Relaxed structures from a DFT study of these cases, among others:
- gaseous Al(CH3)3
- the reaction Al(CH3)2* + F* + CH4(g) → Al(CH3)3* + HF(g) at a top Al atom (originally bonded to 3 F and 3 O) on fluorinated α-Al2O3(0001), with 10.2 F per nm²
- the reaction Al(CH3)3* → Al vacancy + Al(CH3)3(g) at a top Al atom (originally bonded to 3 F and 3 O) on fluorinated α-Al2O3(0001), with 10.2 F per nm²
- the reaction Al* + 3 F* → Al vacancy + AlF3(g) at a top Al atom (originally bonded to 3 F and 3 O) on fluorinated α-Al2O3(0001), with 10.2 F per nm²
- the reaction Al* + 3 F* + 3 CH4(g) → Al vacancy + Al(CH3)3(g) + 3 HF(g) at a top Al atom (originally bonded to 3 F and 3 O) on fluorinated α-Al2O3(0001), with 10.2 F per nm²
- the reaction Al(CH3)2* + F* + Al(CH3)3(g) → Al(CH3)3* + AlF(CH3)2(g) at a top Al atom (originally bonded to 3 F and 3 O) on fluorinated α-Al2O3(0001), with 10.2 F per nm²
- the reaction Al* + 3 F* + 2 Al(CH3)3(g) → Al vacancy + 3 AlF(CH3)2(g) at a top Al atom (originally bonded to 3 F and 3 O) on fluorinated α-Al2O3(0001), with 10.2 F per nm²
- a top Al atom (originally bonded to 3 F and 3 O) carrying 2 CH3 (the surface has 2 F fewer) on fluorinated α-Al2O3(0001), with 10.2 F per nm²

They can include metastable forms and reference structures, such as a clean host or a free molecule. Learned potentials proposed many of the starting structures, and made any amorphous part.

A slab (Al56C3F25H9O70), relaxed in r2SCAN+rVV10 with the first 42 atoms held:
163
Lattice="12.5758 0 0 -6.2879 10.891 0 0 0 30" pbc="T T F"
F 8.126 1.446 6.001
F 3.639 3.002 6.001
F -0.848 4.56 6
F 7.23 6.113 6.001
F 2.74 7.672 6
F -1.755 9.225 6
F 6.331 10.783 6
Al 0.031 0.167 7.603
Al 8.114 1.724 7.604
Al 3.624 3.28 7.603
Al -0.867 4.836 7.604
Al 7.217 6.391 7.604
Al 2.726 7.947 7.604
Al -1.766 9.503 7.603
F 8.436 0.029 8.319
F 3.944 1.584 8.319
F -0.547 3.14 8.318
F 7.538 4.697 8.318
F 3.046 6.253 8.318
F -1.445 7.808 8.318
F 6.639 9.364 8.318
O 11.106 0.622 8.385
O 1.325 1.072 8.357
O 6.614 2.178 8.385
O 9.409 2.628 8.357
O 2.123 3.734 8.385
O 4.918 4.184 8.357
O -2.368 5.29 8.385
O 0.427 5.74 8.357
O 5.716 6.846 8.385
O -4.065 7.295 8.357
O 1.225 8.402 8.385
O 4.02 8.852 8.357
O -3.267 9.957 8.384
O -0.472 10.407 8.357
Al 5.508 1.033 9.221
Al 1.017 2.589 9.221
Al 9.102 4.145 9.221
Al 4.61 5.701 9.221
Al 0.118 7.257 9.221
Al -4.372 8.813 9.221
Al 3.712 10.369 9.221
Al 2.66 0.466 9.548
Al 10.748 2.025 9.541
Al 6.258 3.581 9.54
Al 1.759 5.139 9.543
Al -2.724 6.694 9.537
Al 5.356 8.251 9.54
Al 0.868 9.808 9.546
O 4.291 0.111 10.497
O 6.804 0.531 10.495
O 9.614 0.899 10.457
O -0.197 1.667 10.462
O 2.331 2.075 10.491
O 5.119 2.456 10.48
O 7.872 3.223 10.459
O 10.409 3.642 10.476
O 0.624 4.01 10.466
O 3.392 4.776 10.472
O 5.91 5.191 10.493
O 8.714 5.57 10.455
O -1.098 6.338 10.465
O 1.424 6.75 10.486
O 4.22 7.12 10.465
O 6.984 7.889 10.461
O -3.068 8.305 10.486
O -0.274 8.691 10.478
O 2.494 9.444 10.46
O 5.02 9.854 10.479
O -4.762 10.233 10.468
Al 0.007 0.006 11.301
Al 8.111 1.568 11.3
Al 3.605 3.122 11.274
Al -0.886 4.674 11.297
Al 7.207 6.24 11.283
Al 2.71 7.795 11.296
Al -1.792 9.338 11.312
Al 5.384 1.027 11.85
Al 0.841 2.578 11.831
Al 8.989 4.141 11.799
Al 4.479 5.708 11.82
Al -0.017 7.258 11.818
Al -4.506 8.811 11.819
Al 3.594 10.371 11.819
O 8.34 0.139 12.595
O 11.185 0.504 12.594
O 1.115 0.928 12.648
O 9.17 2.512 12.607
O 2.145 3.634 12.608
O 7.476 4.831 12.612
O -2.321 5.191 12.611
O 0.201 5.599 12.643
O 2.967 6.364 12.647
O 5.763 6.738 12.629
O 8.287 7.157 12.645
O -1.527 7.928 12.648
O 1.272 8.291 12.621
O 3.797 8.706 12.641
O 6.569 9.463 12.649
O -3.208 9.85 12.628
O 3.893 1.701 12.735
O 6.651 2.045 12.68
O -0.651 3.239 12.673
O 4.694 4.018 12.668
O -0.687 10.292 12.746
Al 6.39 3.703 13.489
Al 0.979 9.919 13.549
Al 2.707 0.556 13.59
Al 1.81 5.265 13.56
Al -2.66 6.786 13.568
Al 5.418 8.357 13.589
Al 10.735 2.065 13.7
Al 3.386 3.139 13.844
Al 12.439 0.006 13.887
Al 8.075 1.547 13.923
Al -1.032 4.653 13.878
Al 7.071 6.232 13.884
Al 2.584 7.8 13.901
Al -1.924 9.336 13.925
O 9.585 1.074 14.732
O 2.359 1.985 14.738
O 7.621 3.099 14.724
O 3.149 4.637 14.742
O 5.949 5.058 14.692
O -1.328 6.175 14.744
O 1.471 6.648 14.73
O -3.042 8.168 14.728
O 2.267 9.321 14.735
O 5.062 9.749 14.724
O -0.385 1.52 14.774
O 10.448 3.573 14.759
F 0.546 4.134 14.824
F 8.615 5.665 14.805
F 4.139 7.219 14.804
O 6.75 7.725 14.778
F -0.395 8.718 14.824
F -4.882 10.334 14.802
O -2.382 10.785 14.849
H 5.938 1.098 15.019
C 6.804 0.464 15.189
Al 3.553 10.362 15.439
Al 0.86 2.45 15.519
Al 8.928 3.956 15.514
Al 4.463 5.523 15.492
Al -0.039 7.059 15.512
Al -4.536 8.651 15.499
H 4.899 2.911 15.575
H 0.23 10.418 15.66
H 7.4 0.924 15.986
Al 4.428 0.532 16.417
C 4.636 2.475 16.562
H 3.77 3.012 16.952
F 0.967 2.665 17.135
F 8.842 4.186 17.127
F 4.471 5.762 17.105
F -0.057 7.272 17.129
F -4.489 8.99 17.096
F 3.459 10.373 17.081
H 5.503 2.735 17.178
H -1.583 9.147 17.607
C -1.662 10.199 17.884
H -0.775 10.45 18.474
H -2.525 10.283 18.551

A slab (Al56C3F25H9O70), relaxed in r2SCAN+rVV10 with the first 42 atoms held:
163
Lattice="12.5758 0 0 -6.2879 10.891 0 0 0 30" pbc="T T F"
F 8.126 1.446 6.001
F 3.639 3.002 6.001
F -0.848 4.56 6
F 7.23 6.113 6.001
F 2.74 7.672 6
F -1.755 9.225 6
F 6.331 10.783 6
Al 0.031 0.167 7.603
Al 8.114 1.724 7.604
Al 3.624 3.28 7.603
Al -0.867 4.836 7.604
Al 7.217 6.391 7.604
Al 2.726 7.947 7.604
Al -1.766 9.503 7.603
F 8.436 0.029 8.319
F 3.944 1.584 8.319
F -0.547 3.14 8.318
F 7.538 4.697 8.318
F 3.046 6.253 8.318
F -1.445 7.808 8.318
F 6.639 9.364 8.318
O 11.106 0.622 8.385
O 1.325 1.072 8.357
O 6.614 2.178 8.385
O 9.409 2.628 8.357
O 2.123 3.734 8.385
O 4.918 4.184 8.357
O -2.368 5.29 8.385
O 0.427 5.74 8.357
O 5.716 6.846 8.385
O -4.065 7.295 8.357
O 1.225 8.402 8.385
O 4.02 8.852 8.357
O -3.267 9.957 8.384
O -0.472 10.407 8.357
Al 5.508 1.033 9.221
Al 1.017 2.589 9.221
Al 9.102 4.145 9.221
Al 4.61 5.701 9.221
Al 0.118 7.257 9.221
Al -4.372 8.813 9.221
Al 3.712 10.369 9.221
Al 10.76 2.032 9.537
Al 6.245 3.585 9.548
Al 1.766 5.132 9.543
Al -2.731 6.69 9.536
Al 5.362 8.251 9.538
Al 0.867 9.807 9.533
Al 2.664 0.474 9.552
O 4.305 0.106 10.493
O 6.812 0.533 10.495
O 9.619 0.9 10.454
O -0.194 1.67 10.464
O 2.334 2.08 10.494
O 5.127 2.456 10.499
O 7.864 3.227 10.463
O 10.408 3.644 10.466
O 0.629 4.008 10.47
O 3.392 4.78 10.469
O 5.913 5.2 10.484
O 8.703 5.57 10.466
O -1.103 6.33 10.463
O 1.423 6.742 10.47
O 4.224 7.127 10.459
O 6.985 7.894 10.462
O -3.069 8.299 10.482
O -0.275 8.695 10.475
O 2.491 9.449 10.467
O 5.02 9.863 10.487
O -4.756 10.235 10.471
Al 8.118 1.578 11.246
Al 0.02 0.022 11.305
Al 3.596 3.131 11.339
Al -0.889 4.65 11.297
Al 7.187 6.242 11.299
Al 2.719 7.773 11.277
Al -1.806 9.334 11.294
Al 0.882 2.59 11.848
Al 8.947 4.185 11.815
Al 4.485 5.701 11.824
Al -0.033 7.214 11.79
Al -4.504 8.819 11.823
Al 3.617 10.378 11.81
Al 5.384 1.06 11.86
O 1.285 8.234 12.549
O 8.332 0.176 12.602
O 11.18 0.521 12.606
O 9.212 2.541 12.567
O 2.189 3.623 12.638
O 4.7 4.06 12.65
O -2.319 5.197 12.614
O 0.208 5.59 12.635
O 2.977 6.373 12.65
O 5.76 6.764 12.621
O 8.293 7.159 12.64
O -1.507 7.942 12.639
O 3.781 8.719 12.644
O 6.569 9.476 12.649
O -3.186 9.857 12.622
O 1.114 0.926 12.655
O 3.89 1.693 12.703
O -0.639 3.238 12.675
O 7.434 4.809 12.665
O 6.663 2.025 12.766
O -0.642 10.323 12.769
Al 0.999 9.803 13.309
Al 2.723 0.588 13.604
Al 1.838 5.239 13.571
Al -2.653 6.797 13.567
Al 5.421 8.37 13.585
Al 10.784 2.081 13.709
Al 6.251 3.684 13.69
Al 8.176 1.735 13.807
Al 12.449 0.008 13.897
Al -1.01 4.676 13.874
Al 7.078 6.249 13.879
Al 2.587 7.803 13.897
Al -1.906 9.349 13.924
Al 3.56 3.132 13.973
O 2.162 9.402 14.645
O 9.518 1.098 14.734
O 2.338 1.997 14.731
O 5.959 5.177 14.747
O -1.313 6.202 14.737
O 1.459 6.683 14.716
O -3.024 8.18 14.717
O 5.02 9.769 14.704
O -0.394 1.517 14.793
O 7.683 3.125 14.771
O 10.472 3.586 14.761
F 0.558 4.159 14.791
O 3.144 4.689 14.762
F 8.643 5.695 14.805
F 4.111 7.28 14.842
O 6.76 7.764 14.758
F -0.366 8.793 14.806
F -4.89 10.335 14.827
O -2.362 10.774 14.859
H 5.542 1.652 15.156
C 5.057 2.608 15.343
Al 3.497 10.373 15.405
Al 0.863 2.474 15.515
Al 8.977 4.011 15.546
Al 4.445 5.574 15.519
Al -0.041 7.12 15.499
Al -4.516 8.655 15.495
H 4.147 2.453 15.945
H 6.967 0.114 15.976
H 5.707 3.153 16.024
Al 4.442 0.348 16.504
C 0.038 10.887 16.864
F 3.439 10.27 17.041
F 0.841 2.833 17.107
F 4.456 5.712 17.144
F -0.086 7.372 17.112
F -4.405 8.9 17.107
F 8.88 4.286 17.15
H 0.27 9.901 17.273
H 2.097 0.626 17.579
H 6.696 0.731 17.587
C 3.14 0.764 17.864
H 3.237 1.785 18.246
H 3.316 0.093 18.711

A slab (Al56C3F25H9O70), relaxed in r2SCAN+rVV10 with the first 42 atoms held:
163
Lattice="12.5758 0 0 -6.2879 10.891 0 0 0 30" pbc="T T F"
F 8.126 1.446 6.001
F 3.639 3.002 6.001
F -0.848 4.56 6
F 7.23 6.113 6.001
F 2.74 7.672 6
F -1.755 9.225 6
F 6.331 10.783 6
Al 0.031 0.167 7.603
Al 8.114 1.724 7.604
Al 3.624 3.28 7.603
Al -0.867 4.836 7.604
Al 7.217 6.391 7.604
Al 2.726 7.947 7.604
Al -1.766 9.503 7.603
F 8.436 0.029 8.319
F 3.944 1.584 8.319
F -0.547 3.14 8.318
F 7.538 4.697 8.318
F 3.046 6.253 8.318
F -1.445 7.808 8.318
F 6.639 9.364 8.318
O 11.106 0.622 8.385
O 1.325 1.072 8.357
O 6.614 2.178 8.385
O 9.409 2.628 8.357
O 2.123 3.734 8.385
O 4.918 4.184 8.357
O -2.368 5.29 8.385
O 0.427 5.74 8.357
O 5.716 6.846 8.385
O -4.065 7.295 8.357
O 1.225 8.402 8.385
O 4.02 8.852 8.357
O -3.267 9.957 8.384
O -0.472 10.407 8.357
Al 5.508 1.033 9.221
Al 1.017 2.589 9.221
Al 9.102 4.145 9.221
Al 4.61 5.701 9.221
Al 0.118 7.257 9.221
Al -4.372 8.813 9.221
Al 3.712 10.369 9.221
Al 10.76 2.031 9.537
Al 6.245 3.584 9.548
Al 1.766 5.132 9.543
Al -2.731 6.69 9.536
Al 5.362 8.252 9.538
Al 0.867 9.807 9.533
Al 2.663 0.474 9.552
O 4.304 0.106 10.492
O 6.812 0.533 10.495
O 9.618 0.9 10.455
O -0.195 1.67 10.464
O 2.333 2.08 10.494
O 5.127 2.456 10.498
O 7.864 3.227 10.463
O 10.408 3.644 10.467
O 0.628 4.008 10.47
O 3.392 4.78 10.469
O 5.913 5.199 10.484
O 8.704 5.571 10.466
O -1.103 6.329 10.463
O 1.423 6.741 10.47
O 4.224 7.127 10.459
O 6.986 7.895 10.462
O -3.069 8.299 10.482
O -0.274 8.694 10.474
O 2.491 9.449 10.467
O 5.02 9.863 10.486
O -4.756 10.235 10.47
Al 8.117 1.578 11.247
Al 0.02 0.021 11.305
Al 3.596 3.131 11.339
Al -0.888 4.65 11.298
Al 7.188 6.242 11.298
Al 2.719 7.773 11.277
Al -1.804 9.335 11.293
Al 0.882 2.589 11.848
Al 8.95 4.184 11.814
Al 4.485 5.701 11.823
Al -0.033 7.214 11.79
Al -4.503 8.819 11.823
Al 3.615 10.377 11.811
Al 5.384 1.06 11.859
O 1.286 8.233 12.549
O 8.329 0.175 12.605
O 11.18 0.52 12.606
O 9.209 2.54 12.568
O 2.189 3.623 12.638
O 4.701 4.06 12.65
O -2.319 5.198 12.615
O 0.208 5.589 12.636
O 2.978 6.373 12.649
O 5.761 6.763 12.62
O 8.294 7.159 12.64
O -1.507 7.941 12.639
O 3.783 8.718 12.643
O 6.569 9.476 12.648
O -3.186 9.858 12.622
O 1.113 0.926 12.655
O 3.89 1.694 12.702
O -0.639 3.238 12.676
O 7.436 4.81 12.663
O 6.66 2.025 12.765
O -0.643 10.322 12.762
Al 0.997 9.8 13.315
Al 2.724 0.589 13.603
Al 1.838 5.24 13.569
Al -2.653 6.797 13.568
Al 5.422 8.371 13.584
Al 10.782 2.08 13.709
Al 6.256 3.688 13.679
Al 8.174 1.731 13.809
Al 12.45 0.009 13.897
Al -1.01 4.676 13.877
Al 7.079 6.251 13.879
Al 2.589 7.802 13.897
Al -1.906 9.35 13.922
Al 3.558 3.132 13.976
O 2.168 9.398 14.644
O 9.519 1.098 14.734
O 2.337 1.995 14.728
O 5.96 5.176 14.744
O -1.312 6.203 14.739
O 1.459 6.683 14.715
O -3.023 8.181 14.719
O 5.022 9.769 14.704
O -0.396 1.517 14.793
O 7.677 3.123 14.769
O 10.468 3.586 14.762
F 0.554 4.156 14.798
O 3.14 4.691 14.761
F 8.643 5.694 14.807
F 4.113 7.278 14.843
O 6.761 7.765 14.758
F -0.36 8.797 14.795
F -4.886 10.336 14.827
O -2.354 10.778 14.856
H 5.539 1.666 15.154
C 5.041 2.613 15.356
Al 3.498 10.373 15.406
Al 0.863 2.472 15.513
Al 8.971 4.008 15.545
Al 4.446 5.57 15.517
Al -0.04 7.124 15.497
Al -4.516 8.656 15.497
H 6.995 0.161 15.872
H 4.136 2.445 15.964
H 5.693 3.162 16.031
Al 4.49 0.361 16.486
C 6.392 0.036 16.786
F 3.442 10.271 17.042
F 0.865 2.806 17.111
F 4.458 5.702 17.142
F -0.087 7.4 17.106
F -4.418 8.895 17.11
F 8.868 4.272 17.151
H 0.372 9.948 17.189
H 6.777 0.783 17.488
H 2.184 0.777 17.626
C 3.234 0.703 17.905
H 3.487 1.617 18.451
H -2.98 10.767 18.619

A slab (Al56C3F25H9O70), relaxed in r2SCAN+rVV10 with the first 42 atoms held:
163
Lattice="12.5758 0 0 -6.2879 10.891 0 0 0 30" pbc="T T F"
F 8.126 1.446 6.001
F 3.639 3.002 6.001
F -0.848 4.56 6
F 7.23 6.113 6.001
F 2.74 7.672 6
F -1.755 9.225 6
F 6.331 10.783 6
Al 0.031 0.167 7.603
Al 8.114 1.724 7.604
Al 3.624 3.28 7.603
Al -0.867 4.836 7.604
Al 7.217 6.391 7.604
Al 2.726 7.947 7.604
Al -1.766 9.503 7.603
F 8.436 0.029 8.319
F 3.944 1.584 8.319
F -0.547 3.14 8.318
F 7.538 4.697 8.318
F 3.046 6.253 8.318
F -1.445 7.808 8.318
F 6.639 9.364 8.318
O 11.106 0.622 8.385
O 1.325 1.072 8.357
O 6.614 2.178 8.385
O 9.409 2.628 8.357
O 2.123 3.734 8.385
O 4.918 4.184 8.357
O -2.368 5.29 8.385
O 0.427 5.74 8.357
O 5.716 6.846 8.385
O -4.065 7.295 8.357
O 1.225 8.402 8.385
O 4.02 8.852 8.357
O -3.267 9.957 8.384
O -0.472 10.407 8.357
Al 5.508 1.033 9.221
Al 1.017 2.589 9.221
Al 9.102 4.145 9.221
Al 4.61 5.701 9.221
Al 0.118 7.257 9.221
Al -4.372 8.813 9.221
Al 3.712 10.369 9.221
Al 2.662 0.473 9.547
Al 10.75 2.025 9.54
Al 1.77 5.136 9.537
Al -2.731 6.692 9.541
Al 5.364 8.252 9.541
Al 0.867 9.808 9.539
Al 6.247 3.579 9.55
O 4.296 0.111 10.468
O 6.816 0.519 10.486
O 9.609 0.904 10.467
O -0.209 1.671 10.459
O 2.323 2.088 10.483
O 5.115 2.453 10.482
O 7.877 3.225 10.471
O 10.401 3.64 10.487
O 0.629 4.017 10.462
O 3.389 4.782 10.464
O 5.921 5.194 10.487
O 8.708 5.566 10.476
O -1.098 6.332 10.466
O 1.426 6.752 10.488
O 4.227 7.126 10.466
O 6.991 7.884 10.467
O -3.063 8.296 10.484
O -0.267 8.683 10.47
O 2.496 9.444 10.469
O 5.014 9.868 10.487
O -4.758 10.235 10.463
Al 0.019 0.019 11.312
Al 8.088 1.567 11.276
Al 3.598 3.121 11.324
Al -0.883 4.67 11.278
Al 7.196 6.234 11.307
Al 2.722 7.788 11.289
Al -1.788 9.351 11.284
Al 0.89 2.594 11.814
Al 8.958 4.153 11.826
Al 4.483 5.691 11.813
Al 0.001 7.248 11.802
Al -4.496 8.818 11.823
Al 3.602 10.369 11.811
Al 5.345 1.043 11.858
O 8.374 0.131 12.65
O 1.08 0.962 12.62
O 6.672 2.05 12.642
O 9.19 2.496 12.65
O -0.626 3.257 12.638
O 2.175 3.623 12.636
O 4.689 4.055 12.625
O -2.323 5.2 12.634
O 0.216 5.601 12.646
O 5.771 6.732 12.621
O -1.489 7.923 12.645
O 1.286 8.287 12.623
O 6.55 9.471 12.602
O -3.18 9.842 12.601
O 11.147 0.505 12.656
O 3.834 1.665 12.688
O 7.463 4.791 12.707
O 2.976 6.367 12.65
O 8.304 7.143 12.664
O 3.801 8.709 12.658
O -0.68 10.278 12.687
Al 0.95 9.874 13.515
Al 10.818 2.107 13.583
Al 6.248 3.653 13.648
Al 1.854 5.225 13.571
Al -2.635 6.827 13.559
Al 5.456 8.357 13.552
Al 2.612 0.534 13.66
Al 8.006 1.578 13.844
Al 3.518 3.085 13.934
Al -0.98 4.693 13.851
Al 7.071 6.233 13.906
Al 2.602 7.778 13.889
Al -1.896 9.35 13.867
Al 6.258 10.879 13.943
F 6.917 0.378 14.657
F 5.069 2.73 14.737
O 10.501 3.567 14.7
O 1.472 6.654 14.728
O 6.773 7.763 14.733
O -2.986 8.214 14.724
O 5.069 9.742 14.73
O -4.788 10.415 14.744
F -2.237 10.827 14.734
O -0.456 1.526 14.774
O 2.377 2.007 14.784
O 7.64 3.051 14.801
F 0.554 4.126 14.811
O 3.161 4.646 14.76
O 5.97 5.124 14.767
O -1.316 6.192 14.764
F 4.13 7.235 14.84
F -0.333 8.834 14.811
O 2.262 9.301 14.776
O 9.392 1.114 14.997
F 8.614 5.631 14.987
Al 8.986 3.938 15.413
Al -4.531 8.804 15.418
Al 3.574 10.29 15.38
Al 0.855 2.413 15.502
Al 4.453 5.538 15.509
Al -0.027 7.128 15.478
Al 8.85 1.443 16.718
F 0.637 2.672 17.116
F 4.44 5.763 17.135
F -0.036 7.353 17.103
F -4.541 8.743 17.073
H 6.401 1.853 17.217
H 9.92 4.398 17.278
H 4.655 10.068 17.335
H 6.776 0.138 17.372
C 9.394 3.423 17.351
C 3.711 10.634 17.411
C 7.152 1.144 17.574
H 10.267 2.882 17.759
H 3.028 10.039 18.018
H 10.369 0.551 18.067
H 8.655 3.556 18.142
H 7.225 1.251 18.66

A slab (Al56C3F25H9O70), relaxed in r2SCAN+rVV10 with the first 42 atoms held:
163
Lattice="12.5758 0 0 -6.2879 10.891 0 0 0 30" pbc="T T F"
F 8.126 1.446 6.001
F 3.639 3.002 6.001
F -0.848 4.56 6
F 7.23 6.113 6.001
F 2.74 7.672 6
F -1.755 9.225 6
F 6.331 10.783 6
Al 0.031 0.167 7.603
Al 8.114 1.724 7.604
Al 3.624 3.28 7.603
Al -0.867 4.836 7.604
Al 7.217 6.391 7.604
Al 2.726 7.947 7.604
Al -1.766 9.503 7.603
F 8.436 0.029 8.319
F 3.944 1.584 8.319
F -0.547 3.14 8.318
F 7.538 4.697 8.318
F 3.046 6.253 8.318
F -1.445 7.808 8.318
F 6.639 9.364 8.318
O 11.106 0.622 8.385
O 1.325 1.072 8.357
O 6.614 2.178 8.385
O 9.409 2.628 8.357
O 2.123 3.734 8.385
O 4.918 4.184 8.357
O -2.368 5.29 8.385
O 0.427 5.74 8.357
O 5.716 6.846 8.385
O -4.065 7.295 8.357
O 1.225 8.402 8.385
O 4.02 8.852 8.357
O -3.267 9.957 8.384
O -0.472 10.407 8.357
Al 5.508 1.033 9.221
Al 1.017 2.589 9.221
Al 9.102 4.145 9.221
Al 4.61 5.701 9.221
Al 0.118 7.257 9.221
Al -4.372 8.813 9.221
Al 3.712 10.369 9.221
Al 2.662 0.472 9.541
Al 10.748 2.03 9.54
Al 6.256 3.58 9.545
Al 1.756 5.134 9.55
Al -2.723 6.691 9.537
Al 5.357 8.248 9.54
Al 0.871 9.81 9.541
O 4.292 0.114 10.483
O 6.81 0.531 10.491
O 9.613 0.9 10.457
O -0.205 1.674 10.452
O 2.333 2.078 10.48
O 5.116 2.456 10.484
O 7.874 3.225 10.463
O 10.407 3.648 10.485
O 0.62 4.012 10.475
O 3.389 4.772 10.482
O 5.909 5.186 10.498
O 8.715 5.571 10.461
O -1.101 6.341 10.463
O 1.428 6.753 10.483
O 4.221 7.117 10.473
O 6.987 7.882 10.464
O -3.065 8.305 10.486
O -0.267 8.689 10.472
O 2.497 9.441 10.463
O 5.021 9.854 10.475
O -4.758 10.231 10.459
Al 0.012 0.02 11.273
Al 8.11 1.571 11.297
Al 3.594 3.114 11.288
Al -0.889 4.683 11.327
Al 7.206 6.231 11.29
Al 2.711 7.786 11.296
Al -1.782 9.346 11.288
Al 5.376 1.036 11.847
Al 0.828 2.597 11.84
Al 9.003 4.145 11.812
Al 4.461 5.692 11.834
Al -0.011 7.25 11.81
Al -4.492 8.804 11.808
Al 3.593 10.373 11.807
O 8.35 0.132 12.608
O 11.178 0.495 12.595
O 1.113 0.946 12.602
O 9.17 2.512 12.625
O 2.142 3.62 12.627
O 7.484 4.829 12.631
O -2.316 5.196 12.641
O 0.199 5.624 12.63
O 5.765 6.723 12.633
O -1.513 7.927 12.649
O 1.28 8.291 12.624
O 3.798 8.701 12.645
O 6.575 9.454 12.62
O -3.194 9.847 12.617
O 3.877 1.683 12.734
O 6.653 2.054 12.667
O -0.66 3.244 12.681
O 4.691 4.007 12.683
O 2.958 6.346 12.68
O 8.298 7.158 12.655
O -0.686 10.279 12.695
Al 6.377 3.705 13.49
Al 0.962 9.89 13.521
Al 2.667 0.518 13.575
Al 1.761 5.236 13.649
Al -2.653 6.799 13.587
Al 5.437 8.339 13.557
Al 10.779 2.079 13.73
Al 6.19 10.857 13.831
Al 8.063 1.58 13.903
Al 3.345 3.117 13.863
Al -0.986 4.661 13.933
Al 7.088 6.242 13.9
Al 2.599 7.793 13.895
Al -1.877 9.32 13.875
F 6.941 0.387 14.674
F 0.576 4.299 14.747
O 5.963 5.063 14.713
O -3.025 8.239 14.732
O 5.071 9.727 14.702
F -2.241 10.795 14.737
O 9.55 1.104 14.776
O -0.378 1.466 14.77
O 2.495 1.926 14.835
O 7.585 3.08 14.753
O 10.447 3.581 14.78
O 3.192 4.607 14.787
F 8.616 5.668 14.842
O -1.324 6.227 14.761
O 1.492 6.696 14.765
F 4.152 7.228 14.822
O 6.77 7.759 14.751
F -0.338 8.832 14.821
O 2.276 9.327 14.762
O -4.835 10.527 14.836
Al 3.575 10.375 15.307
Al -4.554 8.81 15.424
Al 8.913 3.947 15.507
Al 4.476 5.544 15.489
Al -0.028 7.119 15.509
Al 1.098 1.327 15.704
F 3.856 10.481 17.047
F 8.864 4.094 17.141
F 4.486 5.778 17.111
F -0.022 7.367 17.128
F -4.62 8.954 17.074
H -5.947 10.86 17.488
C 0.503 1.06 17.557
H -0.406 1.677 17.578
H 1.117 1.259 18.431
Al 11.024 0.009 18.583
H 9.871 2.308 18.612
H 5.937 8.647 18.578
C 10.142 1.544 19.345
C 5.404 9.251 19.317
H 4.581 8.643 19.703
H 9.215 1.24 19.842
H 10.762 2.027 20.104
H 6.095 9.426 20.146
